Relaxed structures: F-43m GaN(100) on P4/nmm LaSF(001)

8 cells of GaN(100) on 5 of LaSF(001), with [001] along [120]; the film is strained by +0.4% and +0.4% in the plane and −0.4% along its normal. The learned potential PET-MAD placed the film on the substrate, for up to three pairs of terminations. DFT then relaxed up to 6 Å on each side of the interface, with the rest of the substrate held and the rest of the film rigid, and the same atoms of each slab alone.

The interface (30 F, 72 Ga, 30 La, 72 N and 30 S atoms), relaxed in r2SCAN+rVV10:
234
Lattice="4.0386 8.0772 0 -8.0772 4.0386 0 0 0 53.76" pbc="T T F"
S -6.056 4.04 6.753
S -2.017 4.04 6.753
S -6.056 8.078 6.753
S -2.017 8.078 6.753
S 2.022 8.078 6.753
La 0.004 2.014 7.648
La -4.034 6.053 7.648
La 0.004 6.053 7.648
La -4.034 10.092 7.648
La 0.004 10.092 7.648
F -2.017 2.016 9.263
F -4.033 4.034 9.265
F 0.006 4.034 9.265
F -6.055 6.054 9.263
F -2.017 6.054 9.263
F 2.022 6.054 9.263
F -4.033 8.072 9.265
F 0.006 8.072 9.265
F -2.017 10.093 9.263
F -4.033 12.111 9.265
La -6.056 4.037 10.87
La -2.017 4.037 10.87
La -6.056 8.076 10.87
La -2.017 8.076 10.87
La 2.022 8.076 10.87
S -4.039 2.019 11.693
S 0 2.019 11.693
S -4.039 6.058 11.693
S 0 6.058 11.693
S -4.039 10.097 11.693
S -6.058 4.039 13.799
S -2.019 4.039 13.799
S 2.019 4.039 13.799
S -2.019 8.077 13.799
S 2.019 8.077 13.799
La -4.039 2.019 14.621
La 0 2.019 14.621
La -4.039 6.058 14.621
La 0 6.058 14.621
La -4.039 10.097 14.621
F 0 0 16.212
F -2.019 2.019 16.212
F -4.039 4.039 16.212
F 0 4.039 16.212
F -6.058 6.058 16.212
F -2.019 6.058 16.212
F 2.019 6.058 16.212
F -4.039 8.077 16.212
F 0 8.077 16.212
F -2.019 10.096 16.212
La -6.058 4.039 17.803
La -2.019 4.039 17.803
La 2.019 4.039 17.803
La -2.019 8.077 17.803
La 2.019 8.077 17.803
S -4.039 2.019 18.625
S 0 2.019 18.625
S -4.039 6.058 18.625
S 0 6.058 18.625
S -4.039 10.097 18.625
S -6.058 4.039 20.731
S -2.019 4.039 20.731
S 2.019 4.039 20.731
S -2.019 8.077 20.731
S 2.019 8.077 20.731
La -0.021 2.035 21.544
La 0.041 6.097 21.514
La -0.05 10.074 21.542
La -3.965 6.033 21.593
La -4.055 10.13 21.57
F -0.055 4.237 22.894
F -2.088 1.918 23.067
F -1.997 5.985 23.119
F -4.119 11.917 23.146
F 2.077 6.096 23.196
F -0.045 8.089 23.179
F -3.839 3.775 23.307
F -3.981 8.422 23.289
F -1.937 9.995 23.366
F -4.484 6.208 24.107
S 0.685 2.141 24.447
La -1.597 3.713 24.677
La 1.899 8.248 24.701
La -5.819 3.993 24.829
La -2.22 7.697 24.799
La -5.676 8.285 25.089
S 0.153 5.99 25.363
S -4.383 11.131 26.324
S -0.53 9.264 26.366
S -2.82 5.204 26.503
N -1.629 2.151 26.574
N -3.807 8.129 26.649
N -5.716 4.364 26.951
N 0.573 6.026 27
Ga -1.101 0.797 27.815
Ga -2.099 3.481 27.882
Ga -6.233 5.902 27.912
Ga -4.103 9.546 27.919
Ga -5.225 2.889 27.963
Ga 0.979 4.367 27.978
Ga -3.259 6.836 27.964
Ga -0.04 7.563 27.968
N 0.35 1.158 29.039
N -3.636 3.148 29.04
N -1.636 7.208 29.012
N 1.455 8.218 28.99
N -2.633 10.2 29.021
N -0.656 4.113 29.05
N 2.448 5.162 29.075
N -4.661 6.231 29.114
Ga -3.137 1.63 30.147
Ga -7.203 3.671 30.121
Ga -4.14 4.687 30.148
Ga -1.134 5.656 30.123
Ga 1.937 6.692 30.131
Ga -0.141 2.634 30.196
Ga -5.151 7.717 30.23
Ga -2.109 8.717 30.167
N -5.671 4.159 31.248
N 0.393 6.189 31.237
N -1.65 2.135 31.296
N 1.387 3.155 31.293
N -2.63 5.177 31.274
N 3.427 7.199 31.273
N -3.615 8.217 31.301
N -0.602 9.21 31.271
Ga -1.121 0.627 32.394
Ga -5.159 2.655 32.38
Ga -2.134 3.662 32.391
Ga 0.892 4.683 32.385
Ga -6.169 5.671 32.385
Ga -3.132 6.687 32.393
Ga -0.107 7.69 32.382
Ga -4.145 9.729 32.393
N 0.394 1.137 33.503
N -3.644 3.156 33.503
N -0.615 4.166 33.503
N 2.414 5.175 33.503
N -4.654 6.185 33.503
N -1.625 7.195 33.503
N 1.404 8.204 33.503
N -2.635 10.224 33.503
Ga -3.139 1.642 34.623
Ga -0.11 2.651 34.623
Ga -7.178 3.661 34.623
Ga -4.149 4.671 34.623
Ga -1.12 5.68 34.623
Ga 1.909 6.69 34.623
Ga -5.159 7.7 34.623
Ga -2.13 8.709 34.623
N -1.625 2.147 35.743
N 1.404 3.156 35.743
N -5.663 4.166 35.743
N -2.635 5.175 35.743
N 0.394 6.185 35.743
N 3.423 7.195 35.743
N -3.644 8.204 35.743
N -0.615 9.214 35.743
Ga -1.12 0.632 36.863
Ga -5.159 2.651 36.863
Ga -2.13 3.661 36.863
Ga 0.899 4.671 36.863
Ga -6.168 5.68 36.863
Ga -3.139 6.69 36.863
Ga -0.11 7.7 36.863
Ga -4.149 9.719 36.863
N 0.394 1.137 37.983
N -3.644 3.156 37.983
N -0.615 4.166 37.983
N 2.414 5.175 37.983
N -4.654 6.185 37.983
N -1.625 7.195 37.983
N 1.404 8.204 37.983
N -2.635 10.224 37.983
Ga -3.139 1.642 39.103
Ga -0.11 2.651 39.103
Ga -7.178 3.661 39.103
Ga -4.149 4.671 39.103
Ga -1.12 5.68 39.103
Ga 1.909 6.69 39.103
Ga -5.159 7.7 39.103
Ga -2.13 8.709 39.103
N -1.625 2.147 40.223
N 1.404 3.156 40.223
N -5.663 4.166 40.223
N -2.635 5.175 40.223
N 0.394 6.185 40.223
N 3.423 7.195 40.223
N -3.644 8.204 40.223
N -0.615 9.214 40.223
Ga -1.12 0.632 41.343
Ga -5.159 2.651 41.343
Ga -2.13 3.661 41.343
Ga 0.899 4.671 41.343
Ga -6.168 5.68 41.343
Ga -3.139 6.69 41.343
Ga -0.11 7.7 41.343
Ga -4.149 9.719 41.343
N 0.395 1.134 42.459
N -3.644 3.153 42.459
N -0.616 4.166 42.474
N 2.414 5.172 42.459
N -4.655 6.185 42.474
N -1.624 7.192 42.459
N 1.403 8.204 42.474
N -2.635 10.223 42.474
Ga -3.146 1.657 43.577
Ga -0.107 2.632 43.57
Ga -7.184 3.676 43.577
Ga -4.146 4.651 43.57
Ga -1.126 5.695 43.577
Ga 1.912 6.671 43.57
Ga -5.165 7.715 43.577
Ga -2.127 8.69 43.57
N -1.622 2.144 44.705
N 1.398 3.15 44.703
N -5.661 4.163 44.705
N -2.641 5.169 44.703
N 0.397 6.183 44.705
N 3.417 7.188 44.703
N -3.641 8.202 44.705
N -0.622 9.207 44.703
Ga -1.875 3.736 45.804
Ga 0.646 4.576 45.801
Ga -5.913 5.756 45.804
Ga -3.393 6.595 45.801
Ga 0.145 7.775 45.804
Ga 2.665 8.614 45.801
Ga -3.894 9.794 45.804
Ga -1.374 10.634 45.801
N -0.639 4.236 47.014
N -4.677 6.255 47.014
N 1.381 8.274 47.014
N -2.658 10.294 47.014

The strained slab of F-43m GaN(100) alone (72 Ga and 72 N atoms), relaxed in r2SCAN+rVV10:
144
Lattice="4.0386 8.0772 0 -8.0772 4.0386 0 0 0 33.6" pbc="T T F"
N -1.783 2.091 6.657
N -5.504 4.216 6.656
N 0.554 6.235 6.656
N -3.814 8.145 6.658
Ga -1.225 0.878 7.856
Ga -5.215 2.914 7.856
Ga -2.063 3.395 7.858
Ga 0.843 4.932 7.856
Ga -6.054 5.431 7.857
Ga -3.245 6.935 7.856
Ga 0.004 7.449 7.857
Ga -4.084 9.452 7.858
N 0.399 1.136 8.938
N -0.61 4.164 8.938
N -1.621 7.194 8.937
N -2.63 10.222 8.938
N -3.64 3.155 8.997
N 2.417 5.175 8.998
N -4.65 6.183 8.998
N 1.409 8.203 8.997
Ga -3.148 1.636 10.098
Ga -0.091 2.655 10.072
Ga -7.189 3.654 10.071
Ga -4.133 4.673 10.099
Ga -1.131 5.674 10.071
Ga 1.925 6.693 10.1
Ga -5.167 7.694 10.098
Ga -2.111 8.713 10.071
N -1.612 2.148 11.2
N 1.402 3.152 11.208
N -5.668 4.161 11.2
N -2.624 5.176 11.209
N 0.389 6.181 11.2
N 3.434 7.195 11.208
N -3.631 8.206 11.2
N -0.618 9.21 11.209
Ga -1.115 0.637 12.316
Ga -5.159 2.654 12.316
Ga -2.121 3.655 12.316
Ga 0.899 4.673 12.316
Ga -6.166 5.673 12.316
Ga -3.134 6.694 12.316
Ga -0.108 7.692 12.316
Ga -4.14 9.713 12.316
N 0.398 1.135 13.432
N -3.64 3.154 13.432
N -0.611 4.164 13.432
N 2.418 5.174 13.432
N -4.65 6.183 13.432
N -1.621 7.193 13.432
N 1.408 8.202 13.432
N -2.63 10.222 13.432
Ga -3.135 1.64 14.552
Ga -0.106 2.649 14.552
Ga -7.174 3.659 14.552
Ga -4.145 4.669 14.552
Ga -1.116 5.678 14.552
Ga 1.913 6.688 14.552
Ga -5.154 7.698 14.552
Ga -2.126 8.707 14.552
N -1.621 2.145 15.672
N 1.408 3.154 15.672
N -5.659 4.164 15.672
N -2.63 5.174 15.672
N 0.399 6.183 15.672
N 3.428 7.193 15.672
N -3.64 8.203 15.672
N -0.611 9.212 15.672
Ga -1.116 0.63 16.792
Ga -5.154 2.649 16.792
Ga -2.126 3.659 16.792
Ga 0.903 4.669 16.792
Ga -6.164 5.678 16.792
Ga -3.135 6.688 16.792
Ga -0.106 7.698 16.792
Ga -4.145 9.717 16.792
N 0.398 1.135 17.912
N -3.64 3.154 17.912
N -0.611 4.164 17.912
N 2.418 5.174 17.912
N -4.65 6.183 17.912
N -1.621 7.193 17.912
N 1.408 8.202 17.912
N -2.63 10.222 17.912
Ga -3.135 1.64 19.032
Ga -0.106 2.649 19.032
Ga -7.174 3.659 19.032
Ga -4.145 4.669 19.032
Ga -1.116 5.678 19.032
Ga 1.913 6.688 19.032
Ga -5.154 7.698 19.032
Ga -2.126 8.707 19.032
N -1.621 2.145 20.152
N 1.408 3.154 20.152
N -5.659 4.164 20.152
N -2.63 5.174 20.152
N 0.399 6.183 20.152
N 3.428 7.193 20.152
N -3.64 8.203 20.152
N -0.611 9.212 20.152
Ga -1.116 0.63 21.272
Ga -5.154 2.649 21.272
Ga -2.126 3.659 21.272
Ga 0.903 4.669 21.272
Ga -6.164 5.678 21.272
Ga -3.135 6.688 21.272
Ga -0.106 7.698 21.272
Ga -4.145 9.717 21.272
N 0.399 1.132 22.388
N -3.64 3.151 22.388
N -0.612 4.164 22.403
N 2.418 5.17 22.388
N -4.651 6.183 22.403
N -1.62 7.19 22.388
N 1.407 8.202 22.403
N -2.631 10.222 22.403
Ga -3.142 1.655 23.505
Ga -0.103 2.63 23.498
Ga -7.18 3.674 23.505
Ga -4.142 4.649 23.498
Ga -1.122 5.694 23.505
Ga 1.916 6.669 23.498
Ga -5.161 7.713 23.505
Ga -2.123 8.688 23.498
N -1.618 2.142 24.633
N 1.402 3.148 24.632
N -5.657 4.161 24.633
N -2.637 5.167 24.632
N 0.401 6.181 24.633
N 3.421 7.186 24.632
N -3.637 8.2 24.633
N -0.618 9.206 24.632
Ga -1.871 3.735 25.732
Ga 0.65 4.574 25.73
Ga -5.909 5.754 25.732
Ga -3.389 6.593 25.73
Ga 0.149 7.773 25.732
Ga 2.669 8.613 25.73
Ga -3.89 9.793 25.732
Ga -1.369 10.632 25.73
N -0.635 4.234 26.943
N -4.673 6.253 26.943
N 1.385 8.272 26.943
N -2.654 10.292 26.943

The interface (30 F, 72 Ga, 30 La, 72 N and 30 S atoms), relaxed in r2SCAN+rVV10:
234
Lattice="4.0386 8.0772 0 -8.0772 4.0386 0 0 0 53.76" pbc="T T F"
S -6.056 4.04 6.801
S -2.017 4.04 6.801
S -6.056 8.078 6.801
S -2.017 8.078 6.801
S 2.022 8.078 6.801
La 0.004 2.014 7.696
La -4.034 6.053 7.696
La 0.004 6.053 7.696
La -4.034 10.092 7.696
La 0.004 10.092 7.696
F -2.017 2.016 9.311
F -4.033 4.034 9.313
F 0.006 4.034 9.313
F -6.055 6.054 9.311
F -2.017 6.054 9.311
F 2.022 6.054 9.311
F -4.033 8.072 9.313
F 0.006 8.072 9.313
F -2.017 10.093 9.311
F -4.033 12.111 9.313
La -6.056 4.037 10.918
La -2.017 4.037 10.918
La -6.056 8.076 10.918
La -2.017 8.076 10.918
La 2.022 8.076 10.918
S -4.039 2.019 11.741
S 0 2.019 11.741
S -4.039 6.058 11.741
S 0 6.058 11.741
S -4.039 10.097 11.741
S -6.058 4.039 13.846
S -2.019 4.039 13.846
S 2.019 4.039 13.846
S -2.019 8.077 13.846
S 2.019 8.077 13.846
La -4.039 2.019 14.669
La 0 2.019 14.669
La -4.039 6.058 14.669
La 0 6.058 14.669
La -4.039 10.097 14.669
F 0 0 16.26
F -2.019 2.019 16.26
F -4.039 4.039 16.26
F 0 4.039 16.26
F -6.058 6.058 16.26
F -2.019 6.058 16.26
F 2.019 6.058 16.26
F -4.039 8.077 16.26
F 0 8.077 16.26
F -2.019 10.096 16.26
La -6.058 4.039 17.851
La -2.019 4.039 17.851
La 2.019 4.039 17.851
La -2.019 8.077 17.851
La 2.019 8.077 17.851
S -4.039 2.019 18.673
S 0 2.019 18.673
S -4.039 6.058 18.673
S 0 6.058 18.673
S -4.039 10.097 18.673
S -6.058 4.039 20.779
S -2.019 4.039 20.779
S 2.019 4.039 20.779
S -2.019 8.077 20.779
S 2.019 8.077 20.779
La -4.038 2.019 21.567
La 0.013 2.025 21.58
La 0.024 6.043 21.578
La -4.062 6.071 21.579
La -4.05 10.09 21.58
F -1.987 2.016 23.147
F -2.049 10.098 23.148
F -4.067 4.074 23.154
F 0.008 4.07 23.242
F 2.093 6.036 23.248
F -6.127 6.077 23.248
F -2.018 6.057 23.242
F -4.044 8.042 23.243
F 0.032 8.04 23.154
F -4.037 12.114 23.253
La -2.093 4 24.678
La -1.941 8.113 24.678
La -6.083 4.008 24.798
La 2.047 8.104 24.794
La -6.055 8.074 24.947
S -4.036 2.019 25.492
S -0.121 2.071 25.649
S -4.135 5.995 25.613
S 0.102 6.116 25.611
S -3.912 10.037 25.654
Ga -0.879 2.893 27.816
Ga -4.85 5.196 27.806
Ga 0.83 6.897 27.807
Ga -3.143 9.199 27.817
N -6.467 4.552 28.316
N 2.447 7.54 28.32
N -2.515 2.538 28.464
N 0.626 3.599 28.497
N -4.647 8.492 28.498
N -1.506 9.551 28.463
N -3.358 5.588 28.69
N -0.66 6.501 28.692
Ga -6.01 3.044 29.527
Ga 1.99 9.047 29.529
Ga 2.982 6.037 29.564
Ga -7.002 6.053 29.563
Ga -2.963 4.003 29.662
Ga -0.014 4.997 29.695
Ga -4.005 7.093 29.694
Ga -1.057 8.087 29.662
N -0.484 1.47 30.655
N -4.538 3.503 30.724
N 0.517 8.588 30.725
N -3.535 10.62 30.654
N -1.494 4.498 30.824
N 1.532 5.547 30.759
N -5.551 6.543 30.758
N -2.525 7.591 30.824
Ga -5.041 5.02 31.85
Ga -4.029 12.103 31.815
Ga -0.985 2.964 31.855
Ga -2.01 6.045 31.878
Ga 1.022 7.071 31.85
Ga -6.048 8.064 31.864
Ga -3.034 9.126 31.855
Ga 0.009 10.084 31.851
N -2.513 2.501 32.97
N 0.516 3.51 32.973
N -6.563 4.524 32.96
N -3.534 5.534 32.975
N -0.485 6.556 32.975
N 2.544 7.566 32.959
N -4.535 8.58 32.973
N -1.507 9.589 32.97
Ga -3.019 4.026 34.083
Ga 0.01 5.035 34.083
Ga -7.058 6.045 34.083
Ga -4.029 7.055 34.083
Ga -1 8.064 34.083
Ga 2.029 9.074 34.083
Ga -5.038 10.084 34.083
Ga -2.01 11.093 34.083
N -0.495 1.502 35.203
N -4.534 3.521 35.203
N -1.505 4.531 35.203
N 1.524 5.54 35.203
N -5.543 6.55 35.203
N -2.514 7.56 35.203
N 0.514 8.569 35.203
N -3.524 10.588 35.203
Ga -1 3.016 36.323
Ga -5.038 5.035 36.323
Ga -2.01 6.045 36.323
Ga 1.019 7.055 36.323
Ga -6.048 8.064 36.323
Ga -3.019 9.074 36.323
Ga 0.01 10.084 36.323
Ga -4.029 12.103 36.323
N -2.514 2.511 37.443
N 0.514 3.521 37.443
N -6.553 4.531 37.443
N -3.524 5.54 37.443
N -0.495 6.55 37.443
N 2.534 7.56 37.443
N -4.534 8.569 37.443
N -1.505 9.579 37.443
Ga -3.019 4.026 38.563
Ga 0.01 5.035 38.563
Ga -7.058 6.045 38.563
Ga -4.029 7.055 38.563
Ga -1 8.064 38.563
Ga 2.029 9.074 38.563
Ga -5.038 10.084 38.563
Ga -2.01 11.093 38.563
N -0.495 1.502 39.683
N -4.534 3.521 39.683
N -1.505 4.531 39.683
N 1.524 5.54 39.683
N -5.543 6.55 39.683
N -2.514 7.56 39.683
N 0.514 8.569 39.683
N -3.524 10.588 39.683
Ga -1 3.016 40.803
Ga -5.038 5.035 40.803
Ga -2.01 6.045 40.803
Ga 1.019 7.055 40.803
Ga -6.048 8.064 40.803
Ga -3.019 9.074 40.803
Ga 0.01 10.084 40.803
Ga -4.029 12.103 40.803
N -2.514 2.511 41.923
N 0.514 3.521 41.923
N -6.553 4.531 41.923
N -3.524 5.54 41.923
N -0.495 6.55 41.923
N 2.534 7.56 41.923
N -4.534 8.569 41.923
N -1.505 9.579 41.923
Ga -3.019 4.026 43.035
Ga 0.011 5.035 43.037
Ga -7.058 6.045 43.035
Ga -4.028 7.055 43.037
Ga -1 8.064 43.035
Ga 2.03 9.074 43.037
Ga -5.038 10.084 43.035
Ga -2.009 11.093 43.037
N -0.49 1.503 44.153
N -4.529 3.522 44.153
N -1.51 4.528 44.152
N 1.529 5.541 44.153
N -5.549 6.547 44.152
N -2.51 7.56 44.153
N 0.509 8.567 44.152
N -3.529 10.586 44.152
Ga -0.999 3.017 45.276
Ga -5.037 5.036 45.276
Ga -2.007 6.043 45.276
Ga 1.02 7.055 45.276
Ga -6.045 8.063 45.276
Ga -3.018 9.074 45.276
Ga 0.012 10.082 45.276
Ga -4.026 12.101 45.276
N -2.537 2.582 46.403
N 0.538 3.451 46.399
N -6.576 4.601 46.403
N -3.5 5.47 46.399
N -0.518 6.621 46.403
N 2.558 7.489 46.399
N -4.557 8.64 46.403
N -1.481 9.509 46.399
Ga 0.012 5.035 46.96
Ga -4.027 7.055 46.96
Ga 2.031 9.074 46.96
Ga -2.007 11.093 46.96

The strained slab of F-43m GaN(100) alone (72 Ga and 72 N atoms), relaxed in r2SCAN+rVV10:
144
Lattice="4.0386 8.0772 0 -8.0772 4.0386 0 0 0 33.6" pbc="T T F"
Ga -0.996 3.014 7.265
Ga -5.035 5.034 7.264
Ga 1.023 7.052 7.265
Ga -3.016 9.072 7.265
N -2.586 2.485 7.838
N 0.593 3.545 7.838
N -6.624 4.505 7.838
N -3.446 5.564 7.838
N -0.567 6.523 7.838
N 2.612 7.583 7.838
N -4.605 8.543 7.839
N -1.426 9.602 7.838
Ga -3.015 4.025 8.965
Ga 0.013 5.034 8.965
Ga -7.054 6.044 8.965
Ga -4.025 7.053 8.965
Ga -0.996 8.063 8.965
Ga 2.033 9.073 8.965
Ga -5.035 10.082 8.965
Ga -2.006 11.092 8.965
N -0.489 1.493 10.094
N -4.527 3.513 10.094
N -1.504 4.536 10.095
N 1.53 5.532 10.094
N -5.542 6.555 10.094
N -2.508 7.552 10.094
N 0.517 8.574 10.094
N -3.522 10.593 10.094
Ga -0.995 3.015 11.205
Ga -5.034 5.034 11.205
Ga -2.006 6.044 11.209
Ga 1.023 7.053 11.205
Ga -6.044 8.063 11.209
Ga -3.015 9.073 11.206
Ga 0.014 10.082 11.209
Ga -4.024 12.102 11.209
N -2.508 2.511 12.322
N 0.517 3.519 12.323
N -6.546 4.53 12.322
N -3.522 5.538 12.323
N -0.489 6.549 12.323
N 2.536 7.558 12.323
N -4.528 8.568 12.323
N -1.502 9.577 12.323
Ga -3.014 4.025 13.436
Ga 0.015 5.034 13.436
Ga -7.053 6.044 13.436
Ga -4.024 7.054 13.436
Ga -0.995 8.063 13.436
Ga 2.034 9.073 13.436
Ga -5.034 10.083 13.436
Ga -2.005 11.092 13.436
N -0.49 1.501 14.556
N -4.529 3.52 14.556
N -1.5 4.529 14.556
N 1.529 5.539 14.556
N -5.538 6.549 14.556
N -2.509 7.559 14.556
N 0.519 8.568 14.556
N -3.519 10.587 14.556
Ga -0.995 3.015 15.676
Ga -5.034 5.034 15.676
Ga -2.005 6.044 15.676
Ga 1.024 7.054 15.676
Ga -6.043 8.063 15.676
Ga -3.014 9.073 15.676
Ga 0.015 10.083 15.676
Ga -4.024 12.102 15.676
N -2.509 2.51 16.797
N 0.519 3.52 16.797
N -6.548 4.529 16.797
N -3.519 5.539 16.797
N -0.49 6.549 16.797
N 2.539 7.558 16.797
N -4.529 8.568 16.797
N -1.5 9.578 16.797
Ga -3.014 4.025 17.916
Ga 0.015 5.034 17.916
Ga -7.053 6.044 17.916
Ga -4.024 7.054 17.916
Ga -0.995 8.063 17.916
Ga 2.034 9.073 17.916
Ga -5.034 10.083 17.916
Ga -2.005 11.092 17.916
N -0.49 1.501 19.037
N -4.529 3.52 19.037
N -1.5 4.529 19.037
N 1.529 5.539 19.037
N -5.538 6.549 19.037
N -2.509 7.559 19.037
N 0.519 8.568 19.037
N -3.519 10.587 19.037
Ga -0.995 3.015 20.157
Ga -5.034 5.034 20.157
Ga -2.005 6.044 20.157
Ga 1.024 7.054 20.157
Ga -6.043 8.063 20.157
Ga -3.014 9.073 20.157
Ga 0.015 10.083 20.157
Ga -4.024 12.102 20.157
N -2.509 2.51 21.277
N 0.519 3.52 21.277
N -6.548 4.529 21.277
N -3.519 5.539 21.277
N -0.49 6.549 21.277
N 2.539 7.558 21.277
N -4.529 8.568 21.277
N -1.5 9.578 21.277
Ga -3.014 4.024 22.389
Ga 0.016 5.034 22.391
Ga -7.053 6.044 22.389
Ga -4.023 7.054 22.391
Ga -0.995 8.063 22.389
Ga 2.035 9.073 22.391
Ga -5.034 10.082 22.389
Ga -2.004 11.092 22.391
N -0.485 1.502 23.506
N -4.524 3.521 23.506
N -1.505 4.527 23.505
N 1.534 5.54 23.506
N -5.543 6.546 23.505
N -2.505 7.559 23.506
N 0.514 8.566 23.505
N -3.524 10.585 23.505
Ga -0.994 3.015 24.63
Ga -5.032 5.035 24.63
Ga -2.002 6.042 24.63
Ga 1.025 7.054 24.63
Ga -6.04 8.062 24.63
Ga -3.013 9.073 24.63
Ga 0.017 10.081 24.63
Ga -4.021 12.1 24.63
N -2.532 2.581 25.756
N 0.543 3.45 25.752
N -6.571 4.6 25.756
N -3.495 5.469 25.752
N -0.513 6.62 25.756
N 2.563 7.488 25.752
N -4.552 8.639 25.756
N -1.476 9.508 25.752
Ga 0.017 5.034 26.313
Ga -4.022 7.053 26.313
Ga 2.036 9.073 26.313
Ga -2.002 11.092 26.313
